Relaxed crystal structures

Na3AlCr2O6 (C2/m), relaxed in r2SCAN+U:
{"group": "C2/m", "cell": {"a": 13.561, "b": 2.931, "c": 6.306, "beta": 108.35}, "sites": [["Na", "2a", 0, 0, 0], ["Na", "4i", 0.3324, 0, 0.6666], ["Al", "2c", 0, 0, 0.5], ["Cr", "4i", 0.3347, 0, 0.1689], ["O", "4i", 0.1501, 0, 0.6054], ["O", "4i", 0.1778, 0, 0.056], ["O", "4i", 0.4904, 0, 0.2891]]}

GaAl2CrO6 (R3), relaxed in r2SCAN+U:
{"group": "R3", "cell": {"a": 4.881, "c": 13.221}, "sites": [["Cr", "3a", 0, 0, 0.35], ["Ga", "3a", 0, 0, 0.857], ["Al", "3a", 0, 0, 0.1466], ["Al", "3a", 0, 0, 0.6519], ["O", "9b", 0.2962, -0.0179, 0.2489], ["O", "9b", 0.0187, -0.2938, 0.7489]]}

Al5Cr3O12 (P1), relaxed in r2SCAN+U:
{"group": "P1", "cell": {"a": 4.856, "b": 5.214, "c": 7.127, "alpha": 84.43, "beta": 89.99, "gamma": 89.98}, "sites": [["Cr", "1a", 0, 0.699, 0.3495], ["Cr", "1a", 0.5029, 0.2001, 0.8494], ["Cr", "1a", 0.0024, 0.6989, 0.8497], ["Al", "1a", 0.5007, 0.2032, 0.3505], ["Al", "1a", -0.0004, 0.293, 0.1491], ["Al", "1a", 0.5032, 0.7989, 0.646], ["Al", "1a", 0.002, 0.297, 0.6455], ["Al", "1a", 0.5008, 0.7981, 0.1511], ["O", "1a", 0.3108, 0.4981, 0.246], ["O", "1a", 0.8479, 0.3394, 0.4048], ["O", "1a", 0.8366, 0.6455, 0.1025], ["O", "1a", 0.1684, 0.6449, 0.6016], ["O", "1a", 0.1384, 0.3398, 0.9056], ["O", "1a", 0.6988, 0.5092, 0.7382], ["O", "1a", 0.8071, 0.0086, 0.7387], ["O", "1a", 0.3657, 0.8418, 0.9054], ["O", "1a", 0.3405, 0.1507, 0.5926], ["O", "1a", 0.6618, 0.1479, 0.1055], ["O", "1a", 0.6393, 0.8505, 0.4038], ["O", "1a", 0.2016, 0.0085, 0.2435]]}
